Relaxed surfaces of CdY2Au6 (Immm)

Miller indices refer to the conventional cell with roughly a = 11.1 Å, b = 3.7 Å, c = 8.9 Å. A slab's termination, or an adsorbate's site, needn't be the most stable one. Unless it was free, the lattice is the bulk crystal's, which may come from another functional.

A (310) slab (24 Au, 4 Cd and 8 Y atoms), relaxed in r2SCAN:
36
Lattice="8.95 0 0 -4.475 7.8237 0 0 0 23.1837" pbc="T T F"
Y 4.475 5.319 7.592
Au 1.451 0.123 7.677
Y 4.475 0.054 7.744
Au 7.499 0.123 7.677
Cd 0 2.74 7.669
Au -1.467 5.269 7.73
Au 1.467 5.269 7.73
Au 2.957 2.7 7.768
Au 5.993 2.7 7.768
Y 0 0.297 10.251
Y 4.475 2.813 10.306
Au -1.45 2.9 10.316
Au 1.45 2.9 10.316
Au -3.011 5.472 10.258
Cd 0 5.463 10.268
Au 3.011 5.472 10.258
Au 3.022 0.192 10.366
Au 5.928 0.192 10.366
Au -1.453 5.704 12.817
Au 1.453 5.704 12.817
Au 1.464 0.424 12.926
Cd 4.475 0.433 12.915
Au 7.486 0.424 12.926
Au 3.024 2.997 12.868
Au 5.925 2.997 12.868
Y 0 3.083 12.878
Y 4.475 5.599 12.933
Au -1.518 3.196 15.416
Au 1.518 3.196 15.416
Y 0 5.842 15.44
Au 3.008 0.627 15.454
Au 5.942 0.627 15.454
Cd 4.475 3.156 15.515
Au -3.024 5.773 15.506
Au 3.024 5.773 15.506
Y 0 0.577 15.592

A (101) slab (12 Au, 2 Cd and 4 Y atoms), relaxed in r2SCAN with the first 6 atoms held:
18
Lattice="3.7831 0 0 1.8915 7.0024 0 0 0 26.8205" pbc="T T F"
Au 1.892 2.152 12.287
Au 3.783 4.466 12.252
Y 1.892 6.844 12.277
Au 1.892 0.275 14.546
Cd 3.783 2.566 14.54
Au 1.892 4.857 14.534
Cd 1.888 1.265 7.697
Au 3.782 3.674 7.663
Au 1.891 5.928 7.688
Au 3.78 1.687 9.933
Y 1.891 3.991 9.89
Au 3.782 6.378 9.935
Au 1.892 2.89 16.672
Au 3.783 0.608 16.827
Y 3.784 5.206 16.901
Y 1.894 1.274 19.075
Au 1.894 5.738 19.198
Au 3.786 3.49 19.511

A (100) slab (36 Au, 6 Cd and 12 Y atoms), relaxed in r2SCAN:
54
Lattice="7.5662 0 0 0 8.95 0 0 0 31.4578" pbc="T T F"
Au 7.555 2.995 7.739
Au 7.555 5.955 7.739
Cd 7.556 0 7.906
Au 1.886 1.455 9.457
Au 5.672 1.455 9.468
Y 1.741 4.475 9.546
Y 5.795 4.475 9.534
Au 1.886 7.495 9.457
Au 5.672 7.495 9.468
Au 3.772 2.99 11.028
Au 3.772 5.96 11.028
Y 3.777 0 11.149
Y 7.564 0 11.231
Au 7.548 3.041 11.485
Au 7.548 5.909 11.485
Au 1.934 1.488 13.05
Cd 2.077 4.475 13
Cd 5.455 4.475 12.992
Au 1.934 7.462 13.05
Au 5.626 1.473 13.058
Au 5.626 7.477 13.058
Au 7.564 3.03 14.675
Au 7.564 5.92 14.675
Au 3.766 2.98 14.831
Au 3.766 5.97 14.831
Y 0.031 0 14.904
Y 3.76 0 14.924
Y 5.698 4.475 16.534
Au 5.692 1.495 16.627
Y 1.86 4.475 16.554
Au 5.692 7.455 16.627
Au 1.894 1.445 16.782
Au 1.894 7.505 16.782
Au 3.832 3.002 18.399
Au 7.524 2.987 18.408
Au 3.832 5.948 18.399
Au 7.524 5.963 18.408
Cd 4.003 0 18.466
Cd 7.38 0 18.458
Au 1.91 1.434 19.973
Au 1.91 7.516 19.973
Y 1.894 4.475 20.227
Y 5.681 4.475 20.308
Au 5.686 1.485 20.429
Au 5.686 7.465 20.429
Y 0.151 0 21.911
Y 3.663 0 21.924
Au 0.005 3.02 22
Au 3.786 3.02 21.99
Au 0.005 5.93 22
Au 3.786 5.93 21.99
Cd 1.902 4.475 23.552
Au 1.902 1.48 23.719
Au 1.902 7.47 23.719

A (211) slab (48 Au, 8 Cd and 16 Y atoms), relaxed in r2SCAN:
72
Lattice="9.0131 0 0 -4.3751 13.8313 0 0 0 27.0578" pbc="T T F"
Au -2.404 13.111 7.57
Cd 0.572 13.136 7.925
Au 3.535 13.25 7.96
Y 7.084 3.882 8.72
Au 2.032 10.843 8.669
Au 4.102 3.939 8.837
Au 1.18 3.954 8.818
Au -0.97 10.889 8.8
Y 5 10.933 8.764
Y 2.596 1.417 9.434
Y 0.5 8.456 9.528
Au 5.617 1.496 9.588
Au 3.48 8.513 9.604
Au -0.429 1.562 9.662
Au -2.498 8.538 9.703
Cd 4.981 6.184 10.348
Au -1.093 6.08 10.372
Au 2.06 6.122 10.414
Cd 2.736 12.98 10.741
Au -3.333 13.004 10.779
Au -0.248 13.053 10.771
Au 6.413 3.758 11.529
Au 3.456 3.64 11.605
Y 0.414 3.725 11.563
Au 1.288 10.576 11.598
Y -1.73 10.634 11.68
Au 4.295 10.672 11.696
Au 2.027 1.256 12.477
Au -0.184 8.167 12.456
Y 2.839 8.155 12.479
Au 5.804 8.154 12.518
Au 8.082 1.21 12.601
Y 5.073 1.273 12.577
Au 4.393 5.744 13.333
Cd -1.688 5.808 13.327
Au 1.284 5.812 13.501
Au 2.195 12.684 13.557
Cd -3.846 12.688 13.73
Au -0.914 12.753 13.725
Y 2.782 3.392 14.48
Au -0.227 3.455 14.457
Au -2.325 10.343 14.54
Au 5.827 3.409 14.581
Y 0.64 10.342 14.579
Au 3.663 10.329 14.601
Au -0.816 7.825 15.362
Y 5.209 7.862 15.377
Au 1.441 0.907 15.528
Y 7.441 0.94 15.495
Au 4.399 1.025 15.452
Au 2.191 7.921 15.459
Au 3.727 5.443 16.287
Cd 0.744 5.516 16.317
Au 6.812 5.492 16.279
Au 1.42 12.375 16.644
Cd -1.502 12.312 16.71
Au 4.572 12.417 16.686
Au -0.73 3.103 17.396
Au -3.035 9.958 17.355
Au 2.237 3.169 17.47
Au -0.001 9.983 17.454
Y 2.979 10.041 17.53
Y 5.258 3.248 17.623
Au 3.752 0.726 18.221
Au 6.674 0.711 18.24
Y 0.77 0.784 18.338
Y -1.521 7.563 18.293
Au 4.449 7.608 18.258
Au 1.447 7.654 18.389
Au -0.056 5.247 19.098
Cd 2.907 5.361 19.133
Au 5.883 5.386 19.488
